Relaxed structures from a DFT study of WCl5 adsorbed on TiN(111), with a full layer of NH in the places of the next N

They can include metastable forms and reference structures, such as a clean host or a free molecule. Learned potentials proposed many of the starting structures, and made any amorphous part.

A slab (Cl5H12N48O12Ti48W, net moment 1.9 μB), relaxed in r2SCAN+rVV10 with the first 48 atoms held:
126
Lattice="10.3475 0 0 -5.1737 8.9612 0 0 0 31" pbc="T T F"
O 1.725 0 5
O 6.898 0 5
O -0.862 1.494 5
O 4.311 1.494 5
O 1.725 2.987 5
O 6.898 2.987 5
O -0.862 4.481 5
O 4.311 4.481 5
O -3.449 5.974 5
O 1.725 5.974 5
O -0.862 7.468 5
O 4.311 7.468 5
Ti 3.449 0 5.95
Ti 8.623 0 5.95
Ti 0.862 1.494 5.95
Ti 6.036 1.494 5.95
Ti -1.725 2.987 5.95
Ti 3.449 2.987 5.95
Ti 0.862 4.481 5.95
Ti 6.036 4.481 5.95
Ti -1.725 5.974 5.95
Ti 3.449 5.974 5.95
Ti -4.311 7.468 5.95
Ti 0.862 7.468 5.95
N 0 0 7.17
N 5.174 0 7.17
N 2.587 1.494 7.17
N 7.761 1.494 7.17
N 0 2.987 7.17
N 5.174 2.987 7.17
N -2.587 4.481 7.17
N 2.587 4.481 7.17
N 0 5.974 7.17
N 5.174 5.974 7.17
N -2.587 7.468 7.17
N 2.587 7.468 7.17
Ti 1.725 0 8.389
Ti 6.898 0 8.389
Ti -0.862 1.494 8.389
Ti 4.311 1.494 8.389
Ti 1.725 2.987 8.389
Ti 6.898 2.987 8.389
Ti -0.862 4.481 8.389
Ti 4.311 4.481 8.389
Ti -3.449 5.974 8.389
Ti 1.725 5.974 8.389
Ti -0.862 7.468 8.389
Ti 4.311 7.468 8.389
N 3.45 0.001 9.61
N 8.623 0 9.611
N 0.863 1.494 9.611
N 6.037 1.494 9.61
N -1.724 2.986 9.61
N 3.45 2.989 9.609
N 0.862 4.481 9.611
N 6.037 4.481 9.609
N -1.724 5.974 9.609
N 3.448 5.975 9.61
N -4.311 7.469 9.608
N 0.862 7.468 9.61
Ti 0.002 0 10.829
Ti 5.177 0.002 10.83
Ti 2.59 1.501 10.829
Ti 7.761 1.495 10.832
Ti -0.001 2.988 10.833
Ti 5.172 2.986 10.828
Ti -2.584 4.48 10.829
Ti 2.586 4.479 10.829
Ti 0.002 5.976 10.832
Ti 5.176 5.979 10.825
Ti -2.588 7.469 10.826
Ti 2.584 7.468 10.832
N 1.723 0 12.044
N -0.862 1.495 12.05
N 6.899 2.985 12.047
N 4.309 4.478 12.042
N -3.45 5.978 12.046
N -0.86 7.468 12.045
N 4.314 7.469 12.048
N 6.898 0.001 12.054
N 4.313 1.498 12.051
N 1.727 2.989 12.054
N -0.861 4.481 12.051
N 1.723 5.974 12.051
Ti 3.45 0.006 13.275
Ti 8.628 0.007 13.293
Ti 0.866 1.498 13.291
Ti 6.036 1.501 13.302
Ti -1.721 2.996 13.3
Ti 3.451 2.987 13.311
Ti 0.867 4.49 13.3
Ti 6.04 4.481 13.276
Ti -1.724 5.978 13.287
Ti 3.451 5.98 13.281
Ti -4.31 7.466 13.314
Ti 0.865 7.477 13.303
N 0.006 0.006 14.341
N 2.586 1.491 14.348
N 7.756 4.476 14.334
N -0.002 5.979 14.35
N 5.173 5.969 14.337
N -2.586 7.474 14.337
N 2.587 7.469 14.341
N 7.763 1.496 14.354
N 0 2.989 14.353
N 5.175 2.992 14.352
N 2.594 4.486 14.356
N -0.005 8.96 14.352
H 5.101 5.84 15.347
H 2.561 1.401 15.363
H 7.762 1.49 15.37
H 0.003 2.965 15.369
H 5.197 3.073 15.368
H 2.629 4.49 15.372
H 7.718 4.509 15.352
H -0.059 5.987 15.365
H 2.639 7.433 15.356
H -2.511 7.538 15.351
H -5.16 8.941 15.36
H -0.054 8.959 15.368
Cl -1.967 5.893 17.278
Cl 4.375 7.63 17.262
Cl 5.43 4.592 17.607
Cl -3.036 8.916 17.657
W 6.372 6.756 18.01
Cl 6.327 6.679 20.222

A slab (Cl5H12N48O12Ti48W, net moment 1.9 μB), relaxed in r2SCAN+rVV10 with the first 48 atoms held:
126
Lattice="10.3475 0 0 -5.1737 8.9612 0 0 0 31" pbc="T T F"
O 1.725 0 5
O 6.898 0 5
O -0.862 1.494 5
O 4.311 1.494 5
O 1.725 2.987 5
O 6.898 2.987 5
O -0.862 4.481 5
O 4.311 4.481 5
O -3.449 5.974 5
O 1.725 5.974 5
O -0.862 7.468 5
O 4.311 7.468 5
Ti 3.449 0 5.95
Ti 8.623 0 5.95
Ti 0.862 1.494 5.95
Ti 6.036 1.494 5.95
Ti -1.725 2.987 5.95
Ti 3.449 2.987 5.95
Ti 0.862 4.481 5.95
Ti 6.036 4.481 5.95
Ti -1.725 5.974 5.95
Ti 3.449 5.974 5.95
Ti -4.311 7.468 5.95
Ti 0.862 7.468 5.95
N 0 0 7.17
N 5.174 0 7.17
N 2.587 1.494 7.17
N 7.761 1.494 7.17
N 0 2.987 7.17
N 5.174 2.987 7.17
N -2.587 4.481 7.17
N 2.587 4.481 7.17
N 0 5.974 7.17
N 5.174 5.974 7.17
N -2.587 7.468 7.17
N 2.587 7.468 7.17
Ti 1.725 0 8.389
Ti 6.898 0 8.389
Ti -0.862 1.494 8.389
Ti 4.311 1.494 8.389
Ti 1.725 2.987 8.389
Ti 6.898 2.987 8.389
Ti -0.862 4.481 8.389
Ti 4.311 4.481 8.389
Ti -3.449 5.974 8.389
Ti 1.725 5.974 8.389
Ti -0.862 7.468 8.389
Ti 4.311 7.468 8.389
N 3.45 0 9.609
N 8.623 0.001 9.61
N 0.863 1.493 9.61
N 6.036 1.495 9.611
N -1.725 2.987 9.61
N 3.45 2.987 9.611
N 0.863 4.481 9.608
N 6.035 4.481 9.61
N -1.725 5.975 9.609
N 3.449 5.975 9.611
N -4.312 7.468 9.61
N 0.863 7.469 9.61
Ti 0 -0.001 10.83
Ti 5.173 0.004 10.829
Ti 2.591 1.49 10.829
Ti 7.761 1.493 10.831
Ti 0.002 2.991 10.826
Ti 5.174 2.99 10.832
Ti 2.586 4.482 10.829
Ti 7.759 4.481 10.829
Ti 0.003 5.973 10.826
Ti 5.175 5.976 10.832
Ti -2.587 7.473 10.829
Ti 2.588 7.473 10.832
N 9.484 1.493 12.045
N 1.726 2.99 12.044
N -0.859 4.481 12.047
N 4.312 4.481 12.05
N 1.724 5.973 12.048
N 6.896 5.976 12.048
N -0.864 7.473 12.042
N 6.899 0.003 12.051
N 4.312 1.492 12.054
N 6.898 2.987 12.051
N 4.313 7.469 12.054
N -3.447 8.96 12.051
Ti 3.448 0.008 13.311
Ti 8.63 0.003 13.302
Ti 0.867 1.5 13.273
Ti 6.042 1.495 13.3
Ti -1.721 2.995 13.289
Ti 3.45 2.991 13.292
Ti 0.859 4.49 13.312
Ti 6.042 4.484 13.3
Ti -1.727 5.98 13.276
Ti 3.452 5.976 13.294
Ti -4.306 7.474 13.302
Ti 0.866 7.473 13.28
N 2.585 1.498 14.348
N 7.765 1.494 14.349
N 0.004 2.986 14.337
N -2.589 4.489 14.334
N 2.588 4.475 14.342
N -0.004 5.98 14.336
N 2.587 7.469 14.342
N 0.001 0.008 14.352
N 5.176 2.988 14.352
N 5.174 5.974 14.354
N -2.583 7.467 14.353
N 0.001 8.955 14.355
H 0.034 2.872 15.35
H -0.072 6.09 15.347
H 0.026 0.039 15.368
H 7.802 1.525 15.364
H 2.515 1.552 15.364
H 5.154 2.983 15.369
H -2.545 4.488 15.352
H 2.556 4.465 15.361
H 5.171 5.962 15.37
H -2.528 7.392 15.368
H 2.534 7.431 15.356
H -0.012 8.912 15.372
Cl -1.714 3.19 17.275
Cl 1.77 5.824 17.262
Cl 1.448 2.627 17.634
Cl -1.391 6.391 17.624
W 0.029 4.509 18.006
Cl 0.027 4.524 20.22

A slab (Cl5H12N48O12Ti48W, net moment 1.9 μB), relaxed in r2SCAN+rVV10 with the first 48 atoms held:
126
Lattice="10.3475 0 0 -5.1737 8.9612 0 0 0 31" pbc="T T F"
O 1.725 0 5
O 6.898 0 5
O -0.862 1.494 5
O 4.311 1.494 5
O 1.725 2.987 5
O 6.898 2.987 5
O -0.862 4.481 5
O 4.311 4.481 5
O -3.449 5.974 5
O 1.725 5.974 5
O -0.862 7.468 5
O 4.311 7.468 5
Ti 3.449 0 5.95
Ti 8.623 0 5.95
Ti 0.862 1.494 5.95
Ti 6.036 1.494 5.95
Ti -1.725 2.987 5.95
Ti 3.449 2.987 5.95
Ti 0.862 4.481 5.95
Ti 6.036 4.481 5.95
Ti -1.725 5.974 5.95
Ti 3.449 5.974 5.95
Ti -4.311 7.468 5.95
Ti 0.862 7.468 5.95
N 0 0 7.17
N 5.174 0 7.17
N 2.587 1.494 7.17
N 7.761 1.494 7.17
N 0 2.987 7.17
N 5.174 2.987 7.17
N -2.587 4.481 7.17
N 2.587 4.481 7.17
N 0 5.974 7.17
N 5.174 5.974 7.17
N -2.587 7.468 7.17
N 2.587 7.468 7.17
Ti 1.725 0 8.389
Ti 6.898 0 8.389
Ti -0.862 1.494 8.389
Ti 4.311 1.494 8.389
Ti 1.725 2.987 8.389
Ti 6.898 2.987 8.389
Ti -0.862 4.481 8.389
Ti 4.311 4.481 8.389
Ti -3.449 5.974 8.389
Ti 1.725 5.974 8.389
Ti -0.862 7.468 8.389
Ti 4.311 7.468 8.389
N 3.45 0 9.61
N 8.624 0.001 9.609
N 0.863 1.493 9.61
N 6.036 1.495 9.61
N -1.725 2.988 9.609
N 3.449 2.987 9.611
N 0.863 4.481 9.608
N 6.035 4.481 9.61
N -1.725 5.975 9.609
N 3.45 5.975 9.611
N -4.311 7.468 9.611
N 0.863 7.469 9.61
Ti 5.174 0.004 10.83
Ti 2.588 1.491 10.832
Ti 7.761 1.491 10.828
Ti 0.003 2.991 10.826
Ti 5.175 2.988 10.832
Ti -2.588 4.482 10.829
Ti 2.586 4.482 10.829
Ti 0.002 5.974 10.825
Ti 5.175 5.974 10.832
Ti -2.587 7.471 10.832
Ti 2.591 7.474 10.829
Ti 5.173 8.96 10.829
N 9.484 1.49 12.043
N 1.724 2.99 12.048
N 6.896 2.986 12.048
N -0.859 4.482 12.047
N 4.312 4.481 12.05
N 1.725 5.973 12.044
N -0.863 7.47 12.044
N 6.901 0.003 12.051
N 4.313 1.494 12.054
N -3.45 5.976 12.051
N 4.312 7.471 12.054
N -3.448 8.96 12.051
Ti 3.456 0.007 13.303
Ti 8.622 0.002 13.311
Ti 0.866 1.498 13.281
Ti 6.042 1.498 13.302
Ti -1.726 2.991 13.277
Ti 3.452 2.996 13.294
Ti 0.859 4.482 13.313
Ti 6.042 4.488 13.3
Ti -1.721 5.977 13.288
Ti 3.451 5.98 13.291
Ti -4.306 7.476 13.3
Ti 0.867 7.472 13.274
N 2.588 1.495 14.341
N -0.004 2.984 14.337
N 2.589 4.489 14.341
N 7.759 4.475 14.334
N 0.005 5.978 14.337
N -2.582 7.469 14.349
N 2.585 7.466 14.348
N 0.001 0.009 14.355
N 7.765 1.497 14.353
N 5.174 2.99 14.354
N 5.175 5.975 14.353
N 0.001 8.956 14.352
H -0.072 2.858 15.347
H -0.013 0.038 15.372
H 2.533 1.52 15.357
H 7.82 1.555 15.369
H 5.169 2.987 15.37
H -2.543 4.462 15.352
H 2.559 4.486 15.361
H 5.153 5.967 15.369
H 0.03 6.077 15.351
H -2.545 7.424 15.365
H 2.516 7.397 15.363
H 0.027 8.91 15.368
Cl 1.81 3.128 17.263
Cl -1.69 5.739 17.277
Cl -1.345 2.541 17.633
Cl 1.469 6.324 17.629
W 0.063 4.433 18.009
Cl 0.073 4.428 20.222

A slab (Cl5H12N48O12Ti48W, net moment 1.1 μB), relaxed in r2SCAN+rVV10 with the first 48 atoms held:
126
Lattice="10.3475 0 0 -5.1737 8.9612 0 0 0 31" pbc="T T F"
O 1.725 0 5
O 6.898 0 5
O -0.862 1.494 5
O 4.311 1.494 5
O 1.725 2.987 5
O 6.898 2.987 5
O -0.862 4.481 5
O 4.311 4.481 5
O -3.449 5.974 5
O 1.725 5.974 5
O -0.862 7.468 5
O 4.311 7.468 5
Ti 3.449 0 5.95
Ti 8.623 0 5.95
Ti 0.862 1.494 5.95
Ti 6.036 1.494 5.95
Ti -1.725 2.987 5.95
Ti 3.449 2.987 5.95
Ti 0.862 4.481 5.95
Ti 6.036 4.481 5.95
Ti -1.725 5.974 5.95
Ti 3.449 5.974 5.95
Ti -4.311 7.468 5.95
Ti 0.862 7.468 5.95
N 0 0 7.17
N 5.174 0 7.17
N 2.587 1.494 7.17
N 7.761 1.494 7.17
N 0 2.987 7.17
N 5.174 2.987 7.17
N -2.587 4.481 7.17
N 2.587 4.481 7.17
N 0 5.974 7.17
N 5.174 5.974 7.17
N -2.587 7.468 7.17
N 2.587 7.468 7.17
Ti 1.725 0 8.389
Ti 6.898 0 8.389
Ti -0.862 1.494 8.389
Ti 4.311 1.494 8.389
Ti 1.725 2.987 8.389
Ti 6.898 2.987 8.389
Ti -0.862 4.481 8.389
Ti 4.311 4.481 8.389
Ti -3.449 5.974 8.389
Ti 1.725 5.974 8.389
Ti -0.862 7.468 8.389
Ti 4.311 7.468 8.389
N 0.863 1.486 9.613
N 6.037 1.494 9.61
N -1.717 2.976 9.598
N 3.456 3.001 9.598
N 0.863 4.482 9.61
N 6.036 4.488 9.61
N -1.73 5.98 9.61
N 3.454 5.979 9.612
N -4.312 7.471 9.611
N 0.851 7.469 9.599
N -1.731 8.959 9.612
N 3.457 8.96 9.613
Ti 2.608 1.536 10.801
Ti 7.775 1.491 10.829
Ti -0.002 2.975 10.827
Ti 5.172 3.003 10.823
Ti -2.564 4.446 10.791
Ti 2.601 4.489 10.827
Ti -0.01 5.986 10.825
Ti 2.546 7.472 10.8
Ti -0.011 8.954 10.826
Ti 5.199 6.02 10.879
Ti -2.632 7.472 10.875
Ti -5.149 8.926 10.884
N 1.74 0.036 12.027
N 6.9 -0.001 12.045
N 4.306 1.495 12.041
N 1.727 2.986 12.045
N 6.903 2.991 12.037
N -0.864 4.48 12.038
N 4.317 4.491 12.043
N -3.425 5.936 12.011
N 1.729 5.981 12.041
N -0.871 7.47 12.043
N 4.273 7.475 12.026
N -0.856 1.487 12.052
Ti 6.063 4.529 13.241
Ti -1.773 5.983 13.238
Ti -1.782 8.953 13.249
Ti 0.88 1.453 13.265
Ti 6.036 1.495 13.285
Ti -1.716 2.985 13.309
Ti 3.461 3.006 13.316
Ti 0.867 4.49 13.286
Ti 3.492 6.025 13.251
Ti 0.848 7.473 13.311
Ti 3.486 8.931 13.264
N 5.164 0.004 14.333
N 2.596 1.508 14.327
N 7.751 1.498 14.334
N 0.005 3 14.335
N 5.179 2.99 14.327
N -2.581 4.473 14.328
N 2.593 4.492 14.333
N -0.002 5.973 14.326
N 2.575 7.469 14.326
N -0.069 0.126 14.546
N 5.154 5.902 14.476
N -2.509 7.452 14.479
Ti -4.317 7.484 15.222
H 5.126 0.054 15.348
H -0.388 0.67 15.349
H 2.592 1.445 15.342
H 7.699 1.463 15.349
H 0.051 3.02 15.35
H 5.262 3.016 15.34
H -2.599 4.504 15.346
H 2.556 4.547 15.348
H 4.854 5.375 15.302
H -0.073 5.913 15.339
H -1.901 7.445 15.304
H 2.623 7.442 15.34
Cl 4.285 7.269 17.135
Cl -3.269 8.882 17.136
Cl 5.927 4.392 17.533
Cl -1.603 6.014 17.524
W 6.534 6.597 17.817
Cl 6.048 7.44 19.863

A slab (Cl5H12N48O12Ti48W, net moment 1.7 μB), relaxed in rev-vdW-DF2 with the first 48 atoms held:
126
Lattice="10.362 0 0 -5.181 8.9737 0 0 0 31.0434" pbc="T T F"
O 1.727 0 5.007
O 6.908 0 5.007
O -0.863 1.496 5.007
O 4.317 1.496 5.007
O 1.727 2.991 5.007
O 6.908 2.991 5.007
O -0.863 4.487 5.007
O 4.317 4.487 5.007
O -3.454 5.982 5.007
O 1.727 5.982 5.007
O -0.863 7.479 5.007
O 4.317 7.479 5.007
Ti 3.454 0 5.958
Ti 8.635 0 5.958
Ti 0.863 1.496 5.958
Ti 6.045 1.496 5.958
Ti -1.727 2.991 5.958
Ti 3.454 2.991 5.958
Ti 0.863 4.487 5.958
Ti 6.045 4.487 5.958
Ti -1.727 5.982 5.958
Ti 3.454 5.982 5.958
Ti -4.317 7.479 5.958
Ti 0.863 7.479 5.958
N 0 0 7.18
N 5.181 0 7.18
N 2.591 1.496 7.18
N 7.772 1.496 7.18
N 0 2.991 7.18
N 5.181 2.991 7.18
N -2.591 4.487 7.18
N 2.591 4.487 7.18
N 0 5.982 7.18
N 5.181 5.982 7.18
N -2.591 7.479 7.18
N 2.591 7.479 7.18
Ti 1.727 0 8.401
Ti 6.908 0 8.401
Ti -0.863 1.496 8.401
Ti 4.317 1.496 8.401
Ti 1.727 2.991 8.401
Ti 6.908 2.991 8.401
Ti -0.863 4.487 8.401
Ti 4.317 4.487 8.401
Ti -3.454 5.982 8.401
Ti 1.727 5.982 8.401
Ti -0.863 7.479 8.401
Ti 4.317 7.479 8.401
N 3.455 0 9.623
N 8.636 0.001 9.622
N 0.864 1.496 9.623
N 6.044 1.497 9.623
N -1.727 2.992 9.622
N 3.454 2.992 9.624
N 0.864 4.488 9.622
N 6.043 4.488 9.623
N -1.727 5.983 9.623
N 3.455 5.984 9.624
N -4.317 7.478 9.624
N 0.864 7.479 9.623
Ti 0 0 10.846
Ti 5.182 0.004 10.847
Ti 2.592 1.494 10.848
Ti 7.772 1.494 10.845
Ti 0.002 2.995 10.843
Ti 5.182 2.993 10.848
Ti -2.591 4.489 10.845
Ti 2.59 4.489 10.846
Ti 0.002 5.983 10.843
Ti 5.182 5.984 10.848
Ti -2.59 7.481 10.848
Ti 2.594 7.484 10.846
N 1.728 -0.001 12.067
N 6.91 0.003 12.068
N 4.319 1.496 12.07
N 9.497 1.493 12.06
N 1.727 2.994 12.064
N 6.906 2.991 12.064
N -0.86 4.488 12.063
N 4.318 4.488 12.066
N -3.455 5.985 12.067
N 1.728 5.982 12.062
N -0.864 7.481 12.062
N 4.318 7.481 12.07
Ti 3.459 0.005 13.315
Ti 8.635 0.002 13.321
Ti 0.866 1.499 13.295
Ti 6.049 1.499 13.314
Ti -1.728 2.995 13.293
Ti 3.456 2.998 13.306
Ti 0.86 4.488 13.322
Ti 6.049 4.492 13.311
Ti -1.724 5.984 13.299
Ti 3.455 5.987 13.305
Ti -4.312 7.484 13.313
Ti 0.867 7.482 13.29
N 0.001 0.007 14.382
N 2.591 1.498 14.372
N 7.775 1.499 14.38
N -0.003 2.989 14.366
N 5.181 2.994 14.38
N 2.592 4.494 14.368
N 7.769 4.482 14.361
N 0.002 5.985 14.366
N 5.183 5.983 14.38
N -2.586 7.479 14.377
N 2.589 7.476 14.376
N 0.001 8.969 14.38
H -0.008 0.03 15.407
H 2.545 1.515 15.396
H 7.818 1.546 15.405
H -0.051 2.884 15.387
H 5.177 2.992 15.405
H -2.559 4.478 15.388
H 2.567 4.481 15.395
H 5.164 5.974 15.405
H 0.018 6.072 15.39
H -2.552 7.441 15.402
H 2.533 7.424 15.401
H 0.022 8.932 15.404
Cl 1.814 3.23 17.373
Cl -1.757 5.706 17.381
Cl -1.303 2.538 17.768
Cl 1.36 6.395 17.779
W 0.029 4.466 18.152
Cl 0.031 4.456 20.371

A slab (Cl5H12N48O12Ti48W, net moment 1.7 μB), relaxed in vdW-DF2 with the first 48 atoms held:
126
Lattice="10.6041 0 0 -5.3021 9.1834 0 0 0 31.7688" pbc="T T F"
O 1.768 0 5.124
O 7.069 0 5.124
O -0.883 1.531 5.124
O 4.418 1.531 5.124
O 1.768 3.061 5.124
O 7.069 3.061 5.124
O -0.883 4.592 5.124
O 4.418 4.592 5.124
O -3.535 6.122 5.124
O 1.768 6.122 5.124
O -0.883 7.653 5.124
O 4.418 7.653 5.124
Ti 3.534 0 6.098
Ti 8.837 0 6.098
Ti 0.883 1.531 6.098
Ti 6.186 1.531 6.098
Ti -1.768 3.061 6.098
Ti 3.534 3.061 6.098
Ti 0.883 4.592 6.098
Ti 6.186 4.592 6.098
Ti -1.768 6.122 6.098
Ti 3.534 6.122 6.098
Ti -4.418 7.653 6.098
Ti 0.883 7.653 6.098
N 0 0 7.348
N 5.302 0 7.348
N 2.651 1.531 7.348
N 7.953 1.531 7.348
N 0 3.061 7.348
N 5.302 3.061 7.348
N -2.651 4.592 7.348
N 2.651 4.592 7.348
N 0 6.122 7.348
N 5.302 6.122 7.348
N -2.651 7.653 7.348
N 2.651 7.653 7.348
Ti 1.768 0 8.597
Ti 7.069 0 8.597
Ti -0.883 1.531 8.597
Ti 4.418 1.531 8.597
Ti 1.768 3.061 8.597
Ti 7.069 3.061 8.597
Ti -0.883 4.592 8.597
Ti 4.418 4.592 8.597
Ti -3.535 6.122 8.597
Ti 1.768 6.122 8.597
Ti -0.883 7.653 8.597
Ti 4.418 7.653 8.597
N 3.536 0 9.847
N 8.838 0.001 9.846
N 0.885 1.53 9.847
N 6.186 1.531 9.848
N -1.767 3.062 9.847
N 3.536 3.061 9.848
N 0.885 4.593 9.845
N 6.185 4.592 9.847
N -1.767 6.123 9.847
N 3.536 6.123 9.848
N -4.418 7.653 9.848
N 0.885 7.654 9.848
Ti 5.3 0.004 11.101
Ti 2.653 1.528 11.099
Ti 7.954 1.527 11.099
Ti 0.005 3.067 11.095
Ti 5.307 3.064 11.101
Ti -2.652 4.593 11.097
Ti 2.65 4.594 11.098
Ti 0.004 6.122 11.096
Ti 5.306 6.122 11.101
Ti -2.65 7.657 11.101
Ti 2.657 7.661 11.099
Ti 5.299 9.182 11.099
N 7.073 0.003 12.348
N 4.42 1.53 12.348
N 9.72 1.528 12.338
N 1.767 3.064 12.341
N 7.069 3.061 12.344
N -0.879 4.592 12.341
N 4.421 4.593 12.342
N -3.535 6.123 12.346
N 1.769 6.122 12.341
N -0.883 7.656 12.341
N 4.42 7.656 12.349
N -3.533 9.182 12.346
Ti 3.542 0.006 13.638
Ti 8.839 0.002 13.644
Ti 0.89 1.534 13.606
Ti 6.194 1.535 13.631
Ti -1.767 3.066 13.605
Ti 3.54 3.065 13.614
Ti 0.883 4.591 13.648
Ti 6.191 4.599 13.635
Ti -1.765 6.126 13.609
Ti 3.537 6.128 13.616
Ti -4.413 7.662 13.63
Ti 0.89 7.656 13.609
N 0.002 0.009 14.697
N 2.652 1.53 14.679
N 7.96 1.535 14.695
N 0 3.059 14.679
N 5.301 3.064 14.694
N 2.654 4.598 14.678
N 7.953 4.589 14.676
N 0.005 6.126 14.675
N 5.302 6.122 14.694
N -2.645 7.652 14.693
N 2.652 7.652 14.691
N 0.002 9.18 14.694
H -0.001 0.046 15.718
H 2.609 1.562 15.698
H 7.999 1.568 15.716
H -0.069 2.943 15.692
H 5.284 3.062 15.714
H -2.606 4.581 15.696
H 2.673 4.589 15.699
H 5.278 6.122 15.714
H -0.013 6.172 15.694
H -2.629 7.626 15.714
H 2.613 7.6 15.711
H 0.022 9.154 15.714
Cl 2.31 3.118 17.781
Cl -1.405 5.529 17.792
Cl -0.864 2.298 18.137
Cl 1.752 6.327 18.237
W 0.446 4.309 18.588
Cl 0.415 4.244 20.847
